Relaxed structures from a DFT study of one Ar atom on free-standing graphene with a six-atom hole (one ring) whose 6 rim atoms are replaced by N

They can include metastable forms, forms that only their symmetry keeps from distorting, and reference structures, such as a clean host or a free molecule. Many lattices were held, and may come from another functional. Learned potentials proposed many of the starting structures, and made any amorphous part.

A sheet (1 Ar, 60 C and 6 N atoms), relaxed in r2SCAN+rVV10:
67
Lattice="14.7365 0 0 -7.3683 12.7622 0 0 0 14" pbc="T T F"
C 3.618 0.743 5.934
C 6.132 0.707 5.94
C 8.605 0.707 5.939
C 11.119 0.743 5.933
N 2.459 1.42 5.931
C 4.887 1.412 5.938
C 7.368 1.411 5.94
C 9.849 1.412 5.938
N 12.278 1.419 5.929
N 0 2.839 5.932
C 2.453 2.761 5.935
C 4.898 2.828 5.94
C 7.368 2.837 5.94
C 9.839 2.828 5.939
C 12.284 2.761 5.934
C -1.165 3.505 5.935
C 1.165 3.505 5.936
C 3.667 3.527 5.939
C 6.138 3.544 5.941
C 8.598 3.544 5.94
C 11.07 3.526 5.938
C -1.221 4.938 5.939
C 1.221 4.939 5.939
C 3.678 4.957 5.94
C 6.141 4.962 5.94
C 8.595 4.962 5.94
C 11.058 4.957 5.94
C -2.454 5.664 5.94
C 0 5.656 5.94
C 2.454 5.664 5.94
C 4.906 5.675 5.94
C 7.368 5.674 5.94
C 9.83 5.675 5.94
C -2.462 7.087 5.94
C 0 7.088 5.941
C 2.462 7.087 5.94
C 4.915 7.098 5.938
C 7.368 7.106 5.937
C 9.822 7.098 5.938
C -3.69 7.805 5.939
C -1.227 7.8 5.94
C 1.227 7.8 5.94
C 3.69 7.805 5.938
C 6.147 7.823 5.936
C 8.589 7.824 5.936
C -3.702 9.235 5.937
C -1.23 9.218 5.94
C 1.23 9.218 5.94
C 3.702 9.235 5.936
C 6.203 9.257 5.93
C 8.533 9.257 5.93
C -2.47 9.934 5.938
C 0 9.925 5.94
C 2.47 9.934 5.938
N 7.368 9.922 5.925
C -4.916 10.001 5.931
C 4.916 10.001 5.93
N -4.909 11.343 5.928
N 4.909 11.342 5.926
C -2.481 11.35 5.938
C 0 11.351 5.94
C 2.481 11.35 5.937
C -3.751 12.019 5.933
C 3.75 12.019 5.931
C -1.236 12.055 5.939
C 1.236 12.055 5.939
Ar 7.355 12.727 8.075
